Relaxed structures from a DFT study of the aqueous equilibrium [MoO2(C3H3O4)(OH)(H2O)] ⇌ [MoO2(C3H2O4)(OH)(H2O)]⁻ + H⁺; ligand, in any protonation state: malonate

They can include metastable forms and fragments. Learned potentials proposed many of the starting structures.

A dissolved species (3 C, 8 H, 1 Mo and 9 O atoms, singlet), relaxed in B3LYP-D4 in a continuum of water:
21
pbc="F F F"
Mo 1.473 -1.401 -0.912
O -0.944 3.513 3.058
C -1.043 2.434 2.498
O -2.065 1.631 2.748
C -0.001 1.978 1.49
C -0.151 0.607 0.867
O 0.792 0.291 0.051
O -1.12 -0.128 1.133
H 0.989 2.038 1.971
H 0.026 2.721 0.675
O 2.992 -0.742 -1.288
O 0.513 -0.097 -2.597
O 1.7 -2.289 0.518
O 1.385 -2.73 -2.264
O -0.778 -1.965 -0.761
H -1.96 0.796 2.204
H 0.114 -0.601 -3.326
H -0.165 0.537 -2.311
H 0.702 -3.418 -2.175
H -1.304 -1.757 -1.55
H -1.156 -1.416 -0.028

A dissolved species (3 C, 6 H, 1 Mo and 8 O atoms, singlet), relaxed in B3LYP-D4 in a continuum of water:
18
pbc="F F F"
Mo 1.395 -0.916 -0.884
O -0.247 0.697 -1.007
C -0.853 1.299 -0.119
O -1.741 2.221 -0.402
C -0.68 1.043 1.346
C 0.712 0.612 1.783
O 1.391 -0.17 0.991
O 1.146 0.96 2.874
H -1.008 1.91 1.929
H -1.361 0.205 1.59
O 2.292 -2.315 -0.532
O -0.47 -2.035 0.047
O 2.512 0.199 -1.516
O 0.489 -1.487 -2.455
H -0.519 -2.032 1.017
H -1.841 2.316 -1.372
H 0.115 -0.8 -3.032
H -1.333 -1.708 -0.256

A dissolved species (3 C, 8 H, 1 Mo and 9 O atoms, singlet), relaxed in B3LYP-D4 in a continuum of water:
21
pbc="F F F"
Mo 0.891 -2.133 -0.568
O -0.119 4.651 0.037
C -0.144 3.512 0.474
O -0.385 3.284 1.755
C 0.076 2.316 -0.437
C 0.202 0.942 0.191
O 0.553 0.005 -0.593
O -0.048 0.773 1.411
H -0.778 2.28 -1.136
H 0.96 2.511 -1.062
O 0.595 -3.764 -0.19
O 0.482 -1.747 1.538
O 2.566 -1.93 -0.402
O 0.693 -2.071 -2.447
O -1.453 -1.952 -0.63
H -0.334 2.294 1.917
H -0.196 -2.318 1.937
H 0.219 -0.789 1.701
H -0.059 -2.541 -2.848
H -1.805 -1.067 -0.818
H -1.916 -2.253 0.17

A dissolved species (3 C, 6 H, 1 Mo and 8 O atoms, singlet), relaxed in B3LYP-D4 in a continuum of water:
18
pbc="F F F"
Mo 0.267 -1.447 -1.851
O -0.811 0.57 1.874
C -0.011 1.49 1.811
O 0.131 2.395 2.765
C 0.927 1.734 0.645
C 0.714 0.672 -0.389
O 1.409 -0.406 -0.369
O -0.209 0.734 -1.24
H 0.709 2.727 0.225
H 1.962 1.725 1.015
O -1.422 -1.613 -2.671
O 1.208 -0.974 -3.177
O -1.095 -1.593 0.084
O 0.816 -2.993 -1.417
H -0.487 2.211 3.5
H -2.143 -1.99 -2.136
H -1.086 -0.852 0.733
H -0.882 -2.389 0.598

A dissolved species (3 C, 6 H, 1 Mo and 8 O atoms, singlet), relaxed in B3LYP-D4 in a continuum of water:
18
pbc="F F F"
Mo 1.436 0.087 0.343
O 0.485 1.756 -0.02
C -0.769 2.186 0
O -1.013 3.38 0.024
C -1.857 1.138 -0.073
C -1.669 -0.097 0.795
O -0.456 -0.545 0.933
O -2.637 -0.65 1.311
H -2.826 1.602 0.14
H -1.874 0.78 -1.119
O 1.887 -2.004 0.595
O 0.477 -0.801 -1.581
O 2.719 0.346 -0.744
O 2.089 0.379 1.874
H 1.615 -2.403 1.442
H 1.584 -2.604 -0.111
H -0.257 -1.434 -1.525
H 1.066 -1.115 -2.286

A dissolved species (3 C, 4 H, 1 Mo and 7 O atoms, singlet), relaxed in B3LYP-D4 in a continuum of water:
15
pbc="F F F"
Mo 0.568 -1.329 -0.23
O -0.984 -0.072 -0.287
C -1.143 1.226 -0.103
O -2.22 1.763 -0.293
C 0.058 2.004 0.4
C 1.412 1.604 -0.144
O 1.614 0.308 -0.353
O 2.298 2.41 -0.351
H -0.099 3.076 0.242
H 0.103 1.823 1.492
O 1.19 -1.993 1.194
O 1.184 -2.187 -1.551
O -1.159 -2.624 -0.243
H -1.846 -2.429 0.421
H -0.977 -3.58 -0.194

A dissolved species (3 C, 4 H, 1 Mo and 7 O atoms, singlet), relaxed in B3LYP-D4 in a continuum of water:
15
pbc="F F F"
Mo 0.846 1.815 -0.168
O -1.059 1.314 -0.201
C -1.878 0.29 -0.064
O -3.07 0.455 0.119
C -1.287 -1.098 -0.211
C 0.058 -1.281 0.421
O 0.892 -0.38 0.539
O 0.301 -2.499 0.831
H -1.992 -1.853 0.156
H -1.145 -1.274 -1.295
O 0.668 3.222 -1.097
O 2.392 1.145 -1.019
O 1.232 2.331 1.398
H 2.836 0.384 -0.604
H 1.207 -2.571 1.195

A dissolved species (3 C, 6 H, 1 Mo and 8 O atoms, singlet), relaxed in B3LYP-D4 in a continuum of water:
18
pbc="F F F"
Mo 0.603 -0.483 -2.142
O -1.189 -0.291 -0.371
C -1.191 0.25 0.728
O -2.231 0.182 1.539
C -0.034 1.043 1.28
C 1.052 0.191 1.906
O 2.185 0.59 2.083
O 0.627 -1.011 2.287
H 0.417 1.631 0.472
H -0.389 1.73 2.063
O 1.618 -0.612 -3.494
O -0.748 -1.728 -2.599
O 0.188 1.364 -2.082
O 1.541 -0.954 -0.8
H -2.942 -0.355 1.135
H 1.357 -1.512 2.7
H -1.38 -1.957 -1.895
H 0.515 1.921 -2.81

A dissolved species with 12 outer waters (3 C, 32 H, 1 Mo and 21 O atoms, singlet), relaxed in B3LYP-D4 in a continuum of water:
57
pbc="F F F"
Mo 1.662 1.079 0.936
O -1.997 6.086 3.835
C -1.891 4.965 3.366
O -2.898 4.109 3.422
C -0.603 4.513 2.697
C -0.522 3.097 2.161
O 0.594 2.779 1.641
O -1.514 2.33 2.229
H 0.222 4.668 3.41
H -0.401 5.205 1.862
O 2.921 2.068 0.344
O 0.383 1.676 -0.83
O 2.106 0.687 2.535
O 1.993 -0.514 0.038
O -0.373 0.066 1.383
H -2.606 3.249 2.987
H 0.378 1.027 -1.587
H -0.581 1.876 -0.682
H 1.929 -1.443 0.494
H -0.756 -0.411 0.59
H -1.009 0.778 1.64
O 2.515 -1.434 -2.517
H 2.458 -1.081 -1.6
H 2.241 -2.382 -2.443
O 1.933 -2.844 1.031
H 1.104 -3.248 0.682
H 1.868 -2.859 2.02
O -1.325 -1.24 -0.736
H -0.837 -0.881 -1.519
H -2.258 -0.959 -0.867
O 0.132 -0.144 -2.763
H -0.199 0.116 -3.655
H 0.986 -0.626 -2.88
O 1.635 -4.025 -2.273
H 0.891 -3.971 -1.627
H 1.235 -4.348 -3.094
O -0.463 -1.251 3.822
H -1.277 -1.775 3.836
H -0.445 -0.831 2.93
O -0.293 -3.699 -0.326
H -0.798 -2.858 -0.474
H -0.945 -4.376 -0.092
O -2.268 2.2 -0.569
H -2.331 2.277 0.399
H -2.818 1.417 -0.791
O 4.964 -0.987 -3.692
H 4.083 -1.139 -3.271
H 4.853 -0.17 -4.201
O 1.8 -2.759 3.746
H 0.954 -2.253 3.854
H 1.64 -3.618 4.165
O -3.814 -0.093 -1.123
H -4.535 -0.246 -0.492
H -4.224 -0.167 -1.999
O -0.828 0.602 -5.233
H -1.692 0.207 -5.432
H -0.981 1.559 -5.287

A dissolved species with 12 outer waters (3 C, 32 H, 1 Mo and 21 O atoms, singlet), relaxed in B3LYP-D4 in a continuum of water:
57
pbc="F F F"
Mo 2.044 -0.21 -0.065
O -0.332 2.766 5.222
C -0.539 2.547 4.043
O -1.767 2.296 3.602
C 0.574 2.595 3.009
C 0.342 1.812 1.732
O 1.384 1.4 1.127
O -0.829 1.629 1.32
H 1.519 2.299 3.48
H 0.68 3.657 2.715
O 3.588 0.495 -0.285
O 1.245 1.2 -1.648
O 2.186 -1.189 1.34
O 2.043 -1.471 -1.407
O -0.217 -0.607 -0.027
H -1.709 2.08 2.624
H 1.119 0.743 -2.522
H 0.383 1.679 -1.499
H 1.416 -2.283 -1.415
H -0.588 -0.861 -0.922
H -0.67 0.219 0.25
O -1.176 -1.315 -2.398
H -0.51 -0.947 -3.023
H -1.939 -0.693 -2.434
O 0.644 -0.828 3.745
H 1.32 -0.87 3.044
H -0.137 -1.232 3.312
O 0.581 -3.611 1.373
H 1.21 -2.866 1.435
H -0.224 -3.258 1.797
O -1.542 -1.899 2.246
H -1.285 -1.401 1.448
H -2.179 -1.332 2.743
O 3.24 -1.071 -4.483
H 3.797 -0.464 -3.935
H 3.555 -0.954 -5.392
O -3.141 -0.333 3.87
H -2.707 0.537 3.944
H -4.015 -0.135 3.5
O -3.584 0.33 0.562
H -2.83 0.794 0.963
H -3.458 -0.595 0.826
O -1.106 2.483 -1.39
H -1.192 2.389 -0.423
H -1.807 1.891 -1.747
O 0.416 -3.465 -1.37
H -0.385 -2.979 -1.647
H 0.343 -3.581 -0.389
O -3.077 0.633 -2.1
H -3.877 0.831 -2.611
H -3.371 0.499 -1.163
O 4.704 0.626 -2.89
H 4.326 0.627 -1.986
H 4.603 1.539 -3.198
O 0.78 -0.105 -3.966
H 0.494 0.453 -4.704
H 1.657 -0.491 -4.235

A dissolved species with 12 outer waters (3 C, 30 H, 1 Mo and 20 O atoms, singlet), relaxed in B3LYP-D4 in a continuum of water:
54
pbc="F F F"
Mo 1.905 -1.591 -1.914
O 0.938 1.545 2.087
C 1.288 2.23 1.125
O 0.644 3.29 0.724
C 2.517 1.878 0.308
C 2.238 0.674 -0.554
O 3.014 -0.337 -0.524
O 1.235 0.613 -1.312
H 2.786 2.713 -0.353
H 3.349 1.655 0.986
O 0.269 -2.057 -2.642
O 2.695 -0.897 -3.257
O 0.778 -1.838 0.044
O 2.763 -3.014 -1.56
H -0.226 3.482 1.272
H -0.33 -2.843 -2.319
H -0.124 -1.397 0.102
H 1.239 -1.595 0.895
O -3.195 2.551 0.255
H -2.565 2.147 -0.39
H -3.65 1.798 0.662
O -1.276 -3.937 -1.917
H -0.887 -4.269 -1.071
H -2.075 -3.419 -1.657
O -1.409 1.455 -1.505
H -0.435 1.391 -1.433
H -1.657 0.832 -2.233
O -3.247 -2.136 -1.3
H -4.157 -2.287 -1.005
H -2.794 -1.636 -0.576
O -1.596 -0.683 0.291
H -1.564 0.11 -0.292
H -1.66 -0.317 1.208
O -1.563 0.489 2.762
H -2.273 1.143 2.847
H -0.753 1.016 2.595
O 0.742 4.223 -2.016
H 1.081 5.13 -1.988
H 0.731 3.938 -1.083
O -2.023 -0.528 -3.298
H -2.609 -1.06 -2.718
H -1.161 -0.987 -3.219
O 4.673 -0.925 2.397
H 3.691 -0.973 2.419
H 4.937 -0.893 3.329
O 1.88 -1.033 2.35
H 1.478 -1.438 3.133
H 1.574 -0.095 2.349
O -1.52 3.826 1.914
H -2.201 3.342 1.368
H -1.568 3.435 2.801
O 0.105 -4.526 0.377
H -0.428 -4.608 1.183
H 0.396 -3.586 0.357

A dissolved species with 12 outer waters (3 C, 30 H, 1 Mo and 20 O atoms, singlet), relaxed in B3LYP-D4 in a continuum of water:
54
pbc="F F F"
Mo 0.875 0.39 -1.711
O 1.436 1.845 2.913
C 2.524 2.002 2.368
O 3.643 1.457 2.776
C 2.657 2.831 1.1
C 2.028 2.047 -0.021
O 2.46 0.874 -0.287
O 1.038 2.462 -0.679
H 2.129 3.784 1.225
H 3.715 3.007 0.862
O -0.839 0.621 -2.358
O 1.8 1.024 -3.002
O -0.1 0.235 0.251
O 1.211 -1.288 -1.669
H 3.511 0.83 3.574
H -1.631 0.058 -2
H -0.837 0.852 0.529
H -0.194 -0.6 0.787
O -2.607 2.798 -1.473
H -1.876 2.29 -1.872
H -3.413 2.327 -1.791
O -2.995 -1.031 1.119
H -3.714 -1.567 1.485
H -2.157 -1.435 1.446
O 3.768 3.1 -2.745
H 3.108 2.389 -2.86
H 4.619 2.666 -2.904
O 0.732 -0.621 3.996
H 0.087 -0.522 4.714
H 0.872 0.289 3.647
O 1.192 -3.389 0.252
H 2.09 -3.52 0.592
H 1.282 -2.694 -0.433
O -4.725 1.153 -2.214
H -4.934 1.141 -3.16
H -4.134 0.376 -2.069
O -2.597 -3.178 -2.756
H -1.634 -3.273 -2.968
H -3.05 -3.227 -3.612
O -0.458 -1.875 1.824
H -0.01 -1.534 2.632
H 0.155 -2.517 1.389
O -2.171 1.686 1.016
H -2.43 2.112 0.162
H -2.721 0.881 1.095
O -2.846 -0.756 -1.593
H -2.787 -1.654 -2.016
H -2.9 -0.906 -0.616
O 3.357 -0.209 4.75
H 2.444 -0.553 4.606
H 3.946 -0.972 4.637
O 0.091 -3.359 -3.269
H 0.524 -2.657 -2.743
H 0.465 -4.186 -2.927

A dissolved species (3 C, 5 H, 1 Mo and 8 O atoms, charge -1, singlet), relaxed in B3LYP-D4 in a continuum of water:
17
pbc="F F F"
Mo -1.269 -0.895 0.007
O -0.337 0.99 0.495
C 0.581 1.678 -0.098
O 0.962 2.779 0.316
C 1.173 1.101 -1.377
C 1.477 -0.383 -1.333
O 0.57 -1.171 -0.818
O 2.525 -0.833 -1.79
H 2.07 1.657 -1.668
H 0.407 1.24 -2.163
O -1.599 -2.568 0.134
O -2.472 -0.291 1.371
O -2.031 -0.376 -1.425
O 0.168 -1.349 1.91
H -2.48 0.667 1.532
H 0.571 -0.53 2.24
H -0.315 -1.717 2.669

A dissolved species (3 C, 3 H, 1 Mo and 7 O atoms, charge -1, singlet), relaxed in B3LYP-D4 in a continuum of water:
14
pbc="F F F"
Mo 1.139 0.512 -1.201
O 1.334 0.094 0.791
C 0.58 -0.464 1.699
O 1.005 -0.713 2.823
C -0.838 -0.815 1.295
C -1.516 0.221 0.42
O -0.816 0.724 -0.563
O -2.684 0.548 0.61
H -0.77 -1.742 0.695
H -1.445 -1.024 2.183
O 2.446 1.6 -1.135
O 0.361 1.225 -2.798
O 1.687 -1.014 -1.72
H -0.484 0.849 -3.099

A dissolved species (3 C, 7 H, 1 Mo and 9 O atoms, charge -1, singlet), relaxed in B3LYP-D4 in a continuum of water:
20
pbc="F F F"
Mo 0.926 0.384 2.113
O -2.699 0.204 -0.483
C -2.412 0.288 -1.772
O -3.297 0.405 -2.605
C -0.95 0.193 -2.175
C 0.114 0.45 -1.115
O -0.231 0.26 0.108
O 1.253 0.794 -1.474
H -0.796 -0.844 -2.525
H -0.778 0.84 -3.045
O 1.919 0.071 3.47
O -0.291 -1.107 2.37
O 2.038 -1.477 0.967
O 2.197 1.249 0.98
O -0.061 1.702 2.592
H 1.443 -2.234 0.846
H -1.829 0.17 0.024
H 2.017 1.171 0.005
H -0.911 -1.272 1.642
H 2.347 -1.247 0.076

A dissolved species (3 C, 7 H, 1 Mo and 9 O atoms, charge -1, singlet), relaxed in B3LYP-D4 in a continuum of water:
20
pbc="F F F"
Mo -0.248 0.325 -2.078
O -1.048 0.27 -0.108
C -0.678 0.646 1.068
O 0.014 1.666 1.265
C -1.077 -0.252 2.208
C -0.138 -1.472 2.349
O 0.79 -1.634 1.499
O -0.36 -2.234 3.317
H -2.095 -0.636 2.047
H -1.059 0.305 3.155
O 1.452 -0.604 -0.811
O -1.644 1.075 -2.694
O -0.727 -1.497 -2.295
O 0.951 0.573 -3.266
O 0.547 2.157 -1.183
H 1.188 -0.958 0.096
H 2.227 -0.038 -0.676
H -0.01 -2.152 -2.344
H 0.431 2.136 -0.172
H 1.485 2.326 -1.374

A dissolved species (3 C, 5 H, 1 Mo and 8 O atoms, charge -1, singlet), relaxed in B3LYP-D4 in a continuum of water:
17
pbc="F F F"
Mo -2.457 -0.891 0.51
O -0.185 -0.136 -0.073
C 0.419 0.929 0.295
O -0.131 1.852 0.935
C 1.88 1.092 -0.1
C 2.646 -0.129 -0.581
O 3.861 -0.107 -0.713
O 1.95 -1.213 -0.88
H 2.438 1.553 0.727
H 1.908 1.824 -0.927
O -4.094 -1.346 0.653
O -1.615 -1.777 1.705
O -2.144 -1.524 -1.262
O -2.56 0.929 0.938
H 0.98 -1.025 -0.659
H -1.231 -1.433 -1.584
H -1.667 1.403 1.016

A dissolved species (3 C, 3 H, 1 Mo and 7 O atoms, charge -1, singlet), relaxed in B3LYP-D4 in a continuum of water:
14
pbc="F F F"
Mo -1.217 -1.085 2.452
O 2.278 0.724 -1.666
C 1.087 0.953 -2.193
O 0.978 1.426 -3.312
C -0.141 0.613 -1.365
C 0.075 -0.004 -0.002
O -1.032 -0.296 0.627
O 1.192 -0.209 0.475
H -0.73 1.537 -1.235
H -0.78 -0.06 -1.959
O -0.508 -0.043 3.634
O -0.452 -2.631 2.525
O -2.907 -1.258 2.771
H 2.158 0.332 -0.752

A dissolved species (3 C, 7 H, 1 Mo and 9 O atoms, charge -1, singlet), relaxed in B3LYP-D4 in a continuum of water:
20
pbc="F F F"
Mo 0.699 1.368 1.278
O -3.761 -1.115 -2.129
C -2.733 -0.683 -1.632
O -2.631 0.593 -1.295
C -1.518 -1.571 -1.425
C -0.445 -1.131 -0.437
O -0.382 0.133 -0.197
O 0.319 -1.982 0.042
H -1.857 -2.585 -1.176
H -1.023 -1.644 -2.411
O 1.865 1.58 -0.291
O 2.186 -0.636 1.412
O -0.081 0.361 2.438
O -0.374 2.667 1.005
O 1.995 2.135 2.465
H 3.014 -0.594 0.909
H 2.302 0.832 -0.723
H 1.616 -1.29 0.93
H -1.74 0.726 -0.852
H 2.55 2.838 2.089

A dissolved species (3 C, 5 H, 1 Mo and 8 O atoms, charge -1, singlet), relaxed in B3LYP-D4 in a continuum of water:
17
pbc="F F F"
Mo -1.644 -1.741 -1.657
O 0.094 -0.198 -0.849
C 0.182 0.379 0.264
O -0.64 0.207 1.217
C 1.337 1.354 0.452
C 1.634 1.859 1.854
O 0.741 1.611 2.796
O 2.65 2.491 2.101
H 1.116 2.244 -0.165
H 2.256 0.921 0.032
O -1.978 -1.798 0.189
O -0.002 -2.291 -2.462
O -2.618 -3.035 -2.187
O -2.298 -0.331 -2.368
H 0.734 -1.669 -2.317
H -1.574 -1.043 0.716
H 0.009 1.041 2.385

A dissolved species (3 C, 3 H, 1 Mo and 7 O atoms, charge -1, singlet), relaxed in B3LYP-D4 in a continuum of water:
14
pbc="F F F"
Mo -2.429 0.399 1.624
O 3.186 -0.98 -1.689
C 2.164 -0.36 -1.448
O 1.813 0.682 -2.184
C 1.259 -0.763 -0.295
C 0.016 0.061 -0.053
O -0.704 -0.353 0.956
O -0.292 1.033 -0.745
H 1.862 -0.767 0.628
H 0.957 -1.811 -0.452
O -3.623 0.367 0.377
O -2.218 2.025 2.165
O -2.945 -0.588 2.945
H 0.953 1.054 -1.829

A dissolved species (3 C, 3 H, 1 Mo and 7 O atoms, charge -1, singlet), relaxed in B3LYP-D4 in a continuum of water:
14
pbc="F F F"
Mo 1.34 -0.02 -1.123
O -0.649 -0.517 -0.853
C -1.515 -0.425 0.119
O -2.634 -0.926 0.036
C -1.093 0.36 1.346
C 0.315 0.068 1.823
O 1.234 -0.068 0.906
O 0.584 -0.01 3.018
H -1.114 1.428 1.061
H -1.808 0.207 2.161
O 2.289 1.395 -1.097
O 2.364 -1.371 -1.276
O 0.692 0.242 -2.907
H -0.006 -0.362 -3.214

A dissolved species (3 C, 3 H, 1 Mo and 7 O atoms, charge -1, singlet), relaxed in B3LYP-D4 in a continuum of water:
14
pbc="F F F"
Mo 1.619 0.571 -0.334
O -0.225 1.32 -0.751
C -1.464 0.916 -0.665
O -2.397 1.628 -1.022
C -1.693 -0.484 -0.132
C -0.815 -0.849 1.05
O 0.446 -0.527 0.972
O -1.271 -1.445 2.023
H -1.43 -1.18 -0.95
H -2.749 -0.626 0.117
O 2.883 -0.763 0.205
O 2.039 0.522 -1.985
O 2.243 1.999 0.351
H 2.815 -1.08 1.122

A dissolved species (3 C, 3 H, 1 Mo and 7 O atoms, charge -1, singlet), relaxed in B3LYP-D4 in a continuum of water:
14
pbc="F F F"
Mo -0.45 -1.259 -1.11
O -1.538 -0.089 0.164
C -1.305 0.978 0.877
O -2.207 1.568 1.466
C 0.126 1.474 0.93
C 1.169 0.378 1.005
O 1.019 -0.646 0.207
O 2.132 0.466 1.762
H 0.303 2.017 -0.018
H 0.251 2.18 1.758
O 1.014 -2.315 -1.746
O -0.833 -0.332 -2.487
O -1.558 -2.542 -0.958
H 1.877 -1.879 -1.851

A dissolved species (3 C, 3 H, 1 Mo and 7 O atoms, charge -1, singlet), relaxed in B3LYP-D4 in a continuum of water:
14
pbc="F F F"
Mo -1.989 0.152 2.179
O 0.868 -0.7 -2.706
C 1.782 -0.139 -1.932
O 2.913 0.06 -2.342
C 1.382 0.254 -0.519
C -0.033 -0.043 -0.076
O -0.281 0.304 1.158
O -0.873 -0.562 -0.812
H 1.56 1.336 -0.404
H 2.079 -0.233 0.182
O -1.708 0.809 3.753
O -3.241 1.043 1.392
O -2.471 -1.501 2.319
H 0.012 -0.78 -2.192

A dissolved species (3 C, 7 H, 1 Mo and 9 O atoms, charge -1, singlet), relaxed in B3LYP-D4 in a continuum of water:
20
pbc="F F F"
Mo -1.056 2.229 -0.454
O 1.095 -4.435 -0.298
C 1.243 -3.225 -0.379
O 2.427 -2.701 -0.643
C 0.079 -2.272 -0.169
C 0.312 -0.783 -0.385
O -0.707 -0.041 -0.294
O 1.478 -0.362 -0.626
H -0.755 -2.6 -0.809
H -0.274 -2.409 0.867
O -2.556 1.568 0.588
O -0.121 1.947 1.806
O -1.269 3.888 -0.094
O -1.651 2.043 -2.051
O 0.834 2.227 -0.747
H 2.316 -1.693 -0.682
H -2.586 0.6 0.663
H 0.672 2.486 1.957
H -0.742 2.199 2.508
H 1.264 1.335 -0.757

A dissolved species (3 C, 5 H, 1 Mo and 8 O atoms, charge -1, singlet), relaxed in B3LYP-D4 in a continuum of water:
17
pbc="F F F"
Mo -0.275 -0.606 -1.482
O -0.213 2.093 3.123
C -0.091 1.243 2.255
O -1.016 0.311 2.103
C 1.107 1.221 1.312
C 0.79 1.933 -0.002
O 0.212 1.236 -0.953
O 1.046 3.119 -0.156
H 1.404 0.183 1.109
H 1.925 1.759 1.8
O 1.153 -1.095 -2.334
O -1.668 -0.258 -2.452
O -0.545 -1.306 0.11
O -0.908 -2.869 -2.173
H -0.829 -0.337 1.352
H -0.306 -3.524 -1.783
H -1.786 -3.104 -1.83

A dissolved species (3 C, 5 H, 1 Mo and 8 O atoms, charge -1, singlet), relaxed in B3LYP-D4 in a continuum of water:
17
pbc="F F F"
Mo 0.015 -0.549 -2.079
O -0.253 0.196 -0.082
C 0.602 0.796 0.695
O 1.766 1.046 0.392
C 0.048 1.243 2.044
C -1.165 0.534 2.622
O -1.443 0.612 3.808
O -1.942 -0.144 1.791
H -0.251 2.3 1.919
H 0.851 1.237 2.793
O 0.571 0.995 -2.566
O 0.442 -1.608 -3.609
O 1.119 -1.762 -1.004
O -1.688 -0.666 -2.162
H -1.509 -0.135 0.885
H 1.356 -1.586 -3.942
H 1.482 -2.51 -1.505

A dissolved species with 12 outer waters (3 C, 29 H, 1 Mo and 20 O atoms, charge -1, singlet), relaxed in B3LYP-D4 in a continuum of water:
53
pbc="F F F"
Mo -0.994 -1.567 0.371
O -0.038 0.105 -0.67
C 0.444 0.183 -1.856
O 0.795 1.271 -2.352
C 0.564 -1.086 -2.675
C 0.96 -2.33 -1.907
O 0.415 -2.544 -0.749
O 1.76 -3.134 -2.394
H 1.247 -0.931 -3.516
H -0.444 -1.278 -3.086
O -1.215 -2.907 1.405
O -1.692 -0.184 1.49
O -2.224 -1.709 -0.8
O 0.978 -1.172 1.579
H -1.498 0.796 1.402
H 1.141 -0.206 1.69
H 0.92 -1.546 2.502
O 0.631 -2.111 4.068
H 1.229 -1.711 4.718
H -0.246 -1.675 4.216
O 3.601 2.832 0.606
H 3.405 3.75 0.363
H 2.741 2.459 0.92
O 2.369 -5.297 -0.741
H 2.159 -4.54 -1.335
H 3.041 -5.805 -1.219
O -2.829 -0.027 -3.717
H -2.998 0.63 -2.997
H -2.711 0.508 -4.515
O 1.299 1.537 1.305
H 0.896 1.241 0.46
H 0.566 2.026 1.725
O -0.9 3.103 -1.175
H -0.755 4.003 -1.501
H -0.198 2.54 -1.586
O -1.826 -0.911 4.136
H -1.879 -0.104 4.67
H -1.817 -0.598 3.199
O -4.274 0.465 0.553
H -3.44 0.149 0.964
H -4.65 1.079 1.201
O 3.622 1.089 -1.553
H 2.753 1.241 -1.967
H 3.672 1.766 -0.838
O -1.324 2.451 1.432
H -2.094 2.916 1.793
H -1.213 2.776 0.504
O 3.46 -1.25 0.026
H 3.447 -0.438 -0.529
H 2.604 -1.262 0.493
O -3.33 1.792 -1.724
H -3.633 1.355 -0.895
H -2.499 2.262 -1.496

A dissolved species with 12 outer waters (3 C, 29 H, 1 Mo and 20 O atoms, charge -1, singlet), relaxed in B3LYP-D4 in a continuum of water:
53
pbc="F F F"
Mo -0.675 -0.352 -0.463
O 0.663 1.231 -0.006
C 1.668 1.757 -0.608
O 2.272 2.738 -0.145
C 2.08 1.164 -1.941
C 2.013 -0.347 -2.036
O 1.024 -0.965 -1.476
O 2.881 -0.965 -2.667
H 3.078 1.513 -2.227
H 1.359 1.549 -2.686
O -1.315 -1.956 -0.462
O -1.715 0.434 0.902
O -1.317 0.39 -1.857
O 0.673 -1.142 1.267
H -1.674 1.431 1.028
H 0.948 -0.433 1.893
H 0.242 -1.823 1.842
O 1.005 0.742 3.299
H 0.101 0.435 3.569
H 1.59 0.523 4.04
O -0.324 -0.006 -4.557
H -0.663 0.199 -3.667
H -0.273 -0.992 -4.572
O -0.61 -2.863 2.963
H -0.098 -3.503 3.48
H -1.232 -3.391 2.4
O 2.157 -3.517 -3.38
H 1.996 -4.037 -2.579
H 2.448 -2.63 -3.052
O -2.23 -4.032 1.124
H -3.177 -3.894 1.281
H -1.974 -3.334 0.483
O -2.331 -3.17 -2.761
H -2.495 -4.098 -2.534
H -2.006 -2.765 -1.928
O -1.515 -0.285 3.598
H -1.688 -0.047 2.659
H -1.263 -1.231 3.541
O -0.255 -2.778 -4.573
H 0.576 -3.079 -4.137
H -0.973 -2.976 -3.928
O 2.086 5.284 3.826
H 1.339 5.838 4.095
H 1.682 4.574 3.269
O 0.995 3.294 2.267
H 1.491 3.161 1.422
H 1.036 2.411 2.71
O -1.13 3.821 -1.444
H -0.905 4.762 -1.431
H -1.28 3.59 -0.501
O -1.5 3.056 1.225
H -0.621 3.21 1.667
H -2.163 3.505 1.771
